Relaxed structures from a DFT study of the Ga vacancy at the threading edge (a-type) dislocation in GaN (P63mc)

They can include metastable forms and reference structures, such as a clean host or a free molecule. Learned potentials proposed many of the starting structures, and made any amorphous part.

The defect in the dipole's cell (Ga339N340, charge -1), relaxed in r2SCAN:
679
Lattice="27.1054 0 -0.0001 1.511 27.6512 -0.0001 0 0 10.3674" pbc="T T T"
Ga 16.193 1.609 0.003
Ga 19.524 1.554 0.002
Ga 22.863 1.603 0
Ga 26.248 1.749 0
Ga 12.826 1.759 0.004
Ga 2.555 1.928 0
Ga 9.431 1.937 0.003
Ga 17.883 4.291 0.001
Ga 21.165 4.28 0
Ga 14.593 4.382 0.001
Ga 4.122 4.733 0.002
Ga 7.868 4.748 0.004
Ga 19.523 7.011 0.001
Ga 16.333 7.073 0.002
Ga 13.166 7.21 0.001
Ga 10.043 7.401 0.001
Ga 17.973 9.804 0.005
Ga 21.075 9.771 0
Ga 14.911 9.946 0.007
Ga 11.895 10.135 0.007
Ga 8.968 10.42 0
Ga 19.52 12.538 0.002
Ga 16.5 12.695 0.009
Ga 13.505 12.903 0.009
Ga 10.528 13.13 0.006
Ga 7.512 13.293 0.002
Ga 18.065 15.421 0.013
Ga 15.091 15.671 0.014
Ga 12.088 15.869 0.012
Ga 9.048 16.02 0.008
Ga 5.963 16.062 0.002
Ga 19.678 18.096 0.009
Ga 22.404 18.13 0.027
Ga 16.765 18.42 0.029
Ga 13.725 18.608 0.017
Ga 10.636 18.749 0.011
Ga 7.506 18.817 0.005
Ga 15.633 21.28 0.023
Ga 12.369 21.442 0.011
Ga 9.127 21.537 0.005
Ga 5.885 21.553 0
Ga 21.054 23.708 0.001
Ga 17.564 23.873 0.014
Ga 24.518 23.896 0.003
Ga 14.169 24.063 0.009
Ga 10.821 24.217 0.005
Ga 7.508 24.276 0.001
Ga 19.356 26.492 0.004
Ga 22.724 26.497 0
Ga 15.957 26.647 0.008
Ga 26.132 26.657 0.001
Ga 2.436 26.832 -0.001
Ga 12.565 26.826 0.006
Ga 5.833 26.983 0
Ga 9.181 26.981 0.002
Ga 18.976 21.085 0.059
Ga 23.136 21.114 0.062
N 17.973 9.807 1.95
N 21.077 9.771 1.944
N 24.173 9.855 1.94
N 27.209 10.063 1.94
N 3.035 10.384 1.923
N 8.943 10.422 1.93
N 5.988 10.655 1.903
N 19.519 12.539 1.937
N 22.574 12.566 1.926
N 25.573 12.792 1.931
N 1.431 13.078 1.931
N 10.534 13.142 1.946
N 4.436 13.3 1.929
N 7.526 13.32 1.934
N 21.026 15.227 1.897
N 18.067 15.444 1.945
N 23.996 15.501 1.912
N 26.96 15.798 1.926
N 2.877 15.998 1.934
N 9.061 16.037 1.947
N 5.967 16.074 1.941
N 19.652 18.141 1.932
N 22.361 18.182 1.901
N 25.313 18.514 1.904
N 1.254 18.697 1.931
N 4.369 18.801 1.943
N 7.512 18.821 1.95
N 23.269 21.177 1.922
N 26.49 21.32 1.943
N 2.644 21.473 1.948
N 19.521 1.535 1.967
N 16.193 1.587 1.969
N 22.862 1.58 1.965
N 12.825 1.735 1.97
N 26.254 1.727 1.964
N 2.562 1.905 1.968
N 9.428 1.916 1.972
N 5.998 2.08 1.977
N 17.88 4.278 1.963
N 21.166 4.265 1.961
N 24.477 4.337 1.961
N 14.585 4.369 1.966
N 0.735 4.495 1.964
N 11.245 4.531 1.969
N 4.17 4.707 1.974
N 7.821 4.723 1.976
N 19.523 7.005 1.956
N 22.736 7.028 1.954
N 16.32 7.071 1.959
N 25.959 7.146 1.953
N 13.119 7.214 1.962
N 2.094 7.365 1.952
N 9.893 7.413 1.958
N 5.211 7.8 1.954
N 6.781 7.809 1.956
N 14.906 9.958 1.955
N 11.878 10.15 1.952
N 16.507 12.712 1.951
N 13.511 12.924 1.954
N 15.097 15.696 1.958
N 12.096 15.887 1.954
N 16.75 18.443 1.962
N 13.721 18.622 1.959
N 10.64 18.757 1.955
N 19.027 21.032 2.016
N 15.639 21.267 1.976
N 12.373 21.433 1.966
N 5.893 21.544 1.954
N 9.133 21.529 1.96
N 21.041 23.674 1.979
N 17.571 23.83 1.981
N 24.548 23.914 1.962
N 14.171 24.037 1.972
N 27.94 24.07 1.955
N 4.192 24.213 1.959
N 10.826 24.196 1.967
N 7.512 24.258 1.963
N 19.356 26.465 1.974
N 22.717 26.476 1.97
N 15.961 26.615 1.973
N 26.142 26.642 1.964
N 2.44 26.806 1.963
N 12.568 26.799 1.97
N 5.833 26.958 1.968
N 9.187 26.957 1.97
Ga 21.064 17.009 2.549
Ga 23.912 17.368 2.539
Ga 24.86 20.325 2.533
Ga 17.853 0.671 2.595
Ga 21.196 0.676 2.593
Ga 14.483 0.809 2.597
Ga 24.587 0.821 2.593
Ga 0.887 0.991 2.593
Ga 11.093 0.99 2.598
Ga 4.308 1.161 2.592
Ga 7.685 1.162 2.594
Ga 16.217 3.434 2.596
Ga 19.522 3.38 2.594
Ga 22.834 3.423 2.593
Ga 12.884 3.579 2.596
Ga 26.189 3.563 2.593
Ga 2.485 3.746 2.597
Ga 9.502 3.761 2.6
Ga 5.996 3.96 2.599
Ga 17.908 6.12 2.596
Ga 21.137 6.106 2.593
Ga 14.684 6.214 2.597
Ga 24.378 6.177 2.591
Ga 0.532 6.333 2.591
Ga 11.449 6.375 2.595
Ga 3.818 6.532 2.593
Ga 8.175 6.552 2.596
Ga 19.519 8.844 2.596
Ga 16.399 8.913 2.6
Ga 22.653 8.867 2.593
Ga 25.76 8.983 2.593
Ga 13.323 9.059 2.601
Ga 1.698 9.195 2.595
Ga 10.291 9.249 2.602
Ga 4.608 9.559 2.591
Ga 7.377 9.574 2.593
Ga 17.975 11.639 2.6
Ga 21.059 11.601 2.59
Ga 24.135 11.691 2.586
Ga 14.948 11.805 2.601
Ga 27.143 11.913 2.585
Ga 11.948 12.004 2.6
Ga 3 12.209 2.589
Ga 8.973 12.247 2.596
Ga 5.984 12.414 2.593
Ga 19.507 14.352 2.595
Ga 22.583 14.386 2.573
Ga 16.514 14.552 2.601
Ga 25.557 14.64 2.573
Ga 13.536 14.775 2.602
Ga 1.419 14.916 2.582
Ga 10.535 14.977 2.599
Ga 4.436 15.108 2.591
Ga 7.505 15.127 2.596
Ga 18.123 17.27 2.605
Ga 15.176 17.545 2.61
Ga 26.877 17.644 2.57
Ga 12.141 17.727 2.602
Ga 2.831 17.824 2.584
Ga 5.942 17.898 2.592
Ga 9.06 17.862 2.597
Ga 17.208 20.242 2.596
Ga 13.948 20.45 2.596
Ga 28.148 20.521 2.57
Ga 4.282 20.629 2.584
Ga 10.725 20.587 2.595
Ga 7.507 20.651 2.591
Ga 19.264 22.884 2.608
Ga 22.878 22.889 2.575
Ga 15.814 23.098 2.602
Ga 26.278 23.138 2.57
Ga 2.542 23.302 2.582
Ga 12.46 23.267 2.597
Ga 5.86 23.377 2.589
Ga 9.154 23.364 2.593
Ga 21.045 25.552 2.592
Ga 17.629 25.685 2.595
Ga 24.469 25.726 2.589
Ga 14.226 25.876 2.597
Ga 27.875 25.898 2.587
Ga 10.848 26.039 2.595
Ga 4.162 26.051 2.589
Ga 7.508 26.101 2.592
Ga 20.477 19.749 2.675
N 21.692 19.899 4.396
N 17.911 6.126 4.549
N 21.13 6.113 4.547
N 14.707 6.214 4.55
N 24.353 6.182 4.544
N 0.451 6.323 4.541
N 11.533 6.362 4.547
N 3.563 6.49 4.523
N 8.437 6.509 4.526
N 19.515 8.839 4.541
N 16.4 8.902 4.544
N 22.646 8.86 4.536
N 13.339 9.041 4.544
N 25.744 8.97 4.533
N 1.661 9.172 4.53
N 10.332 9.224 4.539
N 4.537 9.543 4.503
N 7.452 9.558 4.506
N 17.964 11.623 4.538
N 21.055 11.588 4.529
N 24.141 11.672 4.524
N 14.935 11.781 4.543
N 27.153 11.889 4.526
N 11.942 11.981 4.544
N 2.999 12.199 4.521
N 8.978 12.239 4.53
N 5.987 12.376 4.514
N 19.494 14.335 4.526
N 22.584 14.363 4.505
N 16.489 14.519 4.539
N 25.576 14.608 4.512
N 13.52 14.75 4.547
N 1.433 14.898 4.522
N 10.525 14.963 4.541
N 4.446 15.089 4.526
N 7.498 15.109 4.532
N 21.012 16.994 4.476
N 18.067 17.225 4.529
N 23.962 17.3 4.474
N 26.894 17.62 4.515
N 12.129 17.713 4.549
N 2.84 17.813 4.529
N 5.943 17.89 4.537
N 9.052 17.853 4.543
N 24.885 20.309 4.507
N 28.149 20.525 4.532
N 4.281 20.637 4.541
N 7.504 20.656 4.547
N 26.279 23.172 4.543
N 2.545 23.328 4.547
N 17.848 0.701 4.563
N 21.198 0.705 4.56
N 14.476 0.844 4.561
N 24.586 0.852 4.557
N 0.888 1.024 4.558
N 11.09 1.02 4.562
N 4.314 1.198 4.563
N 7.679 1.196 4.565
N 19.52 3.399 4.555
N 22.832 3.445 4.554
N 16.217 3.453 4.557
N 12.889 3.597 4.558
N 26.181 3.583 4.554
N 2.473 3.762 4.562
N 9.514 3.774 4.565
N 5.998 4.021 4.576
N 15.158 17.521 4.555
N 20.136 19.824 4.623
N 17.147 20.252 4.554
N 13.927 20.452 4.557
N 10.716 20.591 4.553
N 19.225 22.941 4.582
N 22.839 22.976 4.556
N 15.803 23.127 4.571
N 12.453 23.289 4.561
N 5.861 23.397 4.551
N 9.151 23.382 4.556
N 21.034 25.59 4.57
N 17.614 25.734 4.563
N 24.464 25.759 4.558
N 14.218 25.911 4.563
N 27.878 25.935 4.553
N 4.168 26.085 4.556
N 7.508 26.127 4.558
N 10.841 26.069 4.561
Ga 4.883 7.718 5.088
Ga 7.11 7.731 5.09
Ga 22.381 18.162 5.077
Ga 23.133 21.111 5.086
Ga 16.192 1.61 5.187
Ga 19.524 1.554 5.185
Ga 22.863 1.603 5.183
Ga 26.248 1.75 5.183
Ga 12.825 1.761 5.187
Ga 2.555 1.928 5.184
Ga 9.431 1.938 5.186
Ga 5.997 2.113 5.182
Ga 17.883 4.291 5.185
Ga 21.165 4.28 5.183
Ga 14.592 4.382 5.184
Ga 24.469 4.353 5.181
Ga 0.713 4.508 5.178
Ga 11.264 4.54 5.181
Ga 4.121 4.733 5.186
Ga 7.868 4.748 5.188
Ga 19.523 7.011 5.184
Ga 22.723 7.035 5.181
Ga 16.333 7.073 5.186
Ga 25.913 7.149 5.178
Ga 13.166 7.21 5.184
Ga 1.946 7.357 5.179
Ga 10.042 7.401 5.184
Ga 17.973 9.803 5.189
Ga 21.075 9.77 5.184
Ga 14.909 9.944 5.19
Ga 24.166 9.854 5.181
Ga 11.895 10.134 5.19
Ga 27.192 10.056 5.18
Ga 3.009 10.383 5.178
Ga 8.968 10.42 5.184
Ga 5.988 10.58 5.169
Ga 19.519 12.536 5.188
Ga 22.579 12.567 5.177
Ga 16.496 12.691 5.191
Ga 25.58 12.782 5.172
Ga 13.503 12.902 5.192
Ga 1.436 13.07 5.176
Ga 10.527 13.13 5.19
Ga 4.446 13.274 5.181
Ga 7.511 13.293 5.186
Ga 21.038 15.251 5.179
Ga 18.051 15.411 5.193
Ga 24 15.492 5.155
Ga 15.086 15.669 5.196
Ga 26.961 15.784 5.166
Ga 12.085 15.869 5.194
Ga 2.881 15.983 5.178
Ga 9.046 16.02 5.191
Ga 5.962 16.062 5.185
Ga 19.628 18.05 5.213
Ga 16.746 18.422 5.208
Ga 25.287 18.494 5.152
Ga 13.715 18.61 5.199
Ga 1.241 18.691 5.171
Ga 10.631 18.749 5.193
Ga 4.361 18.799 5.181
Ga 7.503 18.817 5.187
Ga 18.831 21.119 5.197
Ga 15.601 21.28 5.191
Ga 26.447 21.325 5.15
Ga 12.359 21.443 5.19
Ga 2.626 21.483 5.173
Ga 9.124 21.537 5.187
Ga 5.883 21.553 5.182
Ga 21.042 23.704 5.196
Ga 17.553 23.892 5.2
Ga 24.522 23.904 5.178
Ga 14.164 24.068 5.193
Ga 27.927 24.089 5.175
Ga 4.186 24.233 5.18
Ga 10.819 24.218 5.188
Ga 7.507 24.276 5.185
Ga 19.355 26.493 5.187
Ga 22.722 26.497 5.183
Ga 15.954 26.652 5.19
Ga 26.133 26.659 5.183
Ga 2.435 26.832 5.182
Ga 12.564 26.828 5.189
Ga 5.833 26.984 5.183
Ga 9.18 26.982 5.185
N 22.464 18.138 7.011
N 23.437 21.178 7.043
N 22.86 1.577 7.149
N 26.253 1.725 7.148
N 17.881 4.278 7.147
N 21.167 4.265 7.145
N 24.477 4.336 7.145
N 14.585 4.37 7.15
N 0.734 4.495 7.148
N 19.524 7.007 7.14
N 22.736 7.029 7.137
N 16.321 7.072 7.143
N 25.958 7.146 7.137
N 13.119 7.213 7.145
N 2.094 7.364 7.136
N 9.892 7.413 7.142
N 5.211 7.799 7.138
N 6.78 7.809 7.139
N 17.975 9.811 7.134
N 21.077 9.774 7.128
N 24.171 9.858 7.124
N 14.904 9.955 7.138
N 11.877 10.148 7.136
N 27.21 10.06 7.123
N 3.035 10.382 7.107
N 8.942 10.422 7.113
N 5.988 10.654 7.087
N 19.523 12.553 7.122
N 22.571 12.577 7.11
N 16.501 12.702 7.133
N 25.577 12.784 7.112
N 13.509 12.919 7.138
N 1.433 13.075 7.115
N 10.533 13.14 7.129
N 4.436 13.299 7.113
N 7.525 13.319 7.118
N 21.032 15.285 7.096
N 18.043 15.423 7.126
N 24.011 15.482 7.089
N 15.087 15.688 7.141
N 26.965 15.791 7.108
N 12.09 15.884 7.137
N 2.88 15.996 7.117
N 9.058 16.035 7.13
N 5.967 16.073 7.125
N 19.563 18.09 7.113
N 16.703 18.446 7.15
N 25.345 18.507 7.092
N 13.694 18.624 7.143
N 1.27 18.699 7.113
N 4.375 18.803 7.126
N 7.509 18.821 7.133
N 10.628 18.758 7.138
N 18.584 21.164 7.129
N 15.511 21.294 7.149
N 26.556 21.341 7.107
N 12.331 21.442 7.146
N 2.664 21.48 7.128
N 5.895 21.547 7.137
N 9.12 21.532 7.142
N 24.549 23.9 7.143
N 27.947 24.077 7.138
N 4.195 24.217 7.142
N 7.51 24.261 7.147
N 26.139 26.636 7.148
N 2.441 26.809 7.146
N 19.523 1.535 7.15
N 16.193 1.589 7.153
N 12.821 1.742 7.153
N 2.562 1.906 7.152
N 9.426 1.919 7.155
N 5.998 2.082 7.16
N 11.243 4.533 7.153
N 4.17 4.707 7.157
N 7.82 4.724 7.16
N 21.023 23.648 7.169
N 17.526 23.884 7.165
N 14.15 24.055 7.155
N 10.817 24.203 7.151
N 19.352 26.467 7.158
N 22.714 26.467 7.154
N 15.948 26.633 7.156
N 12.562 26.807 7.154
N 5.832 26.961 7.151
N 9.185 26.96 7.154
Ga 22.139 19.952 7.641
Ga 21.049 17.092 7.745
Ga 23.982 17.311 7.733
Ga 19.911 19.926 7.655
Ga 25.042 20.324 7.745
Ga 17.854 0.673 7.779
Ga 21.195 0.671 7.776
Ga 14.477 0.82 7.782
Ga 24.585 0.818 7.777
Ga 0.887 0.993 7.777
Ga 11.09 0.995 7.782
Ga 4.308 1.163 7.776
Ga 7.683 1.165 7.778
Ga 16.218 3.436 7.779
Ga 19.522 3.38 7.778
Ga 22.834 3.422 7.776
Ga 12.883 3.583 7.78
Ga 26.188 3.562 7.777
Ga 2.484 3.747 7.781
Ga 9.5 3.764 7.784
Ga 5.996 3.961 7.783
Ga 17.908 6.121 7.78
Ga 21.137 6.106 7.777
Ga 14.684 6.215 7.78
Ga 24.377 6.177 7.775
Ga 0.531 6.333 7.774
Ga 11.449 6.375 7.779
Ga 3.818 6.532 7.777
Ga 8.174 6.552 7.78
Ga 19.52 8.846 7.78
Ga 16.4 8.914 7.784
Ga 22.652 8.868 7.776
Ga 25.759 8.984 7.776
Ga 13.322 9.058 7.785
Ga 1.698 9.193 7.778
Ga 10.29 9.248 7.785
Ga 4.608 9.558 7.774
Ga 7.377 9.573 7.776
Ga 17.979 11.645 7.783
Ga 21.059 11.606 7.774
Ga 24.132 11.694 7.769
Ga 14.944 11.799 7.786
Ga 27.145 11.908 7.769
Ga 11.946 12.002 7.783
Ga 3.001 12.206 7.773
Ga 8.971 12.245 7.78
Ga 5.984 12.412 7.777
Ga 19.513 14.373 7.775
Ga 22.576 14.4 7.759
Ga 16.501 14.536 7.788
Ga 25.568 14.623 7.758
Ga 13.528 14.77 7.786
Ga 1.425 14.91 7.766
Ga 10.53 14.974 7.783
Ga 4.438 15.106 7.775
Ga 7.504 15.126 7.78
Ga 18.061 17.238 7.8
Ga 15.142 17.536 7.792
Ga 26.91 17.631 7.756
Ga 12.124 17.723 7.786
Ga 2.842 17.821 7.769
Ga 5.944 17.896 7.776
Ga 9.054 17.86 7.782
Ga 17.008 20.268 7.811
Ga 13.881 20.455 7.787
Ga 28.191 20.523 7.759
Ga 4.292 20.63 7.769
Ga 10.703 20.589 7.781
Ga 7.503 20.651 7.776
Ga 19.177 22.904 7.792
Ga 22.898 22.912 7.762
Ga 15.784 23.114 7.78
Ga 26.3 23.149 7.759
Ga 2.549 23.306 7.766
Ga 12.447 23.274 7.78
Ga 5.86 23.379 7.773
Ga 9.149 23.367 7.777
Ga 21.036 25.544 7.775
Ga 17.611 25.713 7.785
Ga 24.468 25.721 7.775
Ga 14.218 25.888 7.782
Ga 27.878 25.903 7.773
Ga 10.844 26.044 7.779
Ga 4.163 26.054 7.773
Ga 7.507 26.104 7.776
N 17.848 0.7 9.746
N 21.199 0.705 9.743
N 14.477 0.841 9.746
N 24.586 0.85 9.74
N 0.888 1.024 9.742
N 11.091 1.019 9.747
N 4.315 1.198 9.747
N 7.68 1.196 9.749
N 19.52 3.399 9.739
N 22.832 3.444 9.737
N 16.217 3.453 9.741
N 12.89 3.596 9.742
N 26.181 3.583 9.737
N 2.473 3.762 9.745
N 9.514 3.774 9.749
N 17.911 6.126 9.733
N 21.13 6.113 9.731
N 14.708 6.214 9.733
N 24.353 6.181 9.728
N 0.451 6.323 9.724
N 11.533 6.362 9.731
N 3.563 6.49 9.707
N 8.437 6.509 9.71
N 19.515 8.839 9.724
N 16.4 8.903 9.727
N 22.646 8.86 9.72
N 13.339 9.042 9.728
N 25.744 8.969 9.716
N 1.661 9.171 9.714
N 10.332 9.224 9.723
N 4.538 9.542 9.687
N 7.453 9.558 9.69
N 17.965 11.625 9.721
N 21.056 11.588 9.713
N 24.142 11.671 9.707
N 14.938 11.783 9.728
N 27.154 11.888 9.711
N 11.943 11.982 9.728
N 3 12.198 9.705
N 8.979 12.239 9.713
N 5.987 12.376 9.698
N 19.497 14.337 9.703
N 22.591 14.361 9.688
N 16.498 14.526 9.728
N 25.579 14.605 9.697
N 13.524 14.752 9.732
N 1.435 14.896 9.706
N 10.527 14.963 9.725
N 4.447 15.089 9.71
N 7.5 15.109 9.716
N 21.045 17.004 9.655
N 18.101 17.24 9.728
N 23.966 17.296 9.662
N 15.171 17.522 9.738
N 26.902 17.616 9.698
N 12.136 17.713 9.735
N 2.842 17.812 9.713
N 5.945 17.89 9.721
N 9.055 17.853 9.728
N 20.269 19.836 9.689
N 21.822 19.855 9.659
N 24.899 20.31 9.699
N 28.153 20.526 9.72
N 4.283 20.637 9.727
N 10.722 20.591 9.74
N 7.506 20.657 9.733
N 22.84 22.959 9.724
N 26.282 23.169 9.727
N 2.546 23.328 9.731
N 12.456 23.288 9.746
N 5.862 23.397 9.735
N 9.152 23.382 9.74
N 21.035 25.593 9.75
N 24.464 25.754 9.74
N 14.22 25.909 9.748
N 27.878 25.934 9.737
N 4.169 26.085 9.74
N 7.509 26.127 9.742
N 10.842 26.069 9.746
N 5.998 4.021 9.76
N 17.195 20.255 9.778
N 13.942 20.453 9.751
N 19.236 22.925 9.765
N 15.807 23.122 9.751
N 17.618 25.727 9.755
Ga 4.884 7.718 10.271
Ga 7.111 7.731 10.274
Ga 21.042 15.254 10.346
Ga 24.005 15.489 10.348
Ga 25.294 18.492 10.341
Ga 5.997 2.113 10.366
Ga 24.469 4.353 10.364
Ga 0.712 4.507 10.362
Ga 11.265 4.54 10.366
Ga 22.723 7.035 10.365
Ga 25.913 7.148 10.362
Ga 1.946 7.356 10.363
Ga 24.167 9.853 10.364
Ga 27.192 10.055 10.364
Ga 3.01 10.383 10.361
Ga 5.988 10.58 10.353
Ga 22.581 12.566 10.36
Ga 25.581 12.78 10.358
Ga 1.437 13.069 10.36
Ga 4.447 13.274 10.365
Ga 26.964 15.782 10.353
Ga 2.883 15.983 10.363
Ga 1.243 18.69 10.359
Ga 4.363 18.799 10.366
Ga 26.447 21.324 10.363
Ga 2.628 21.484 10.362
Ga 27.927 24.088 10.362
Ga 4.187 24.233 10.365
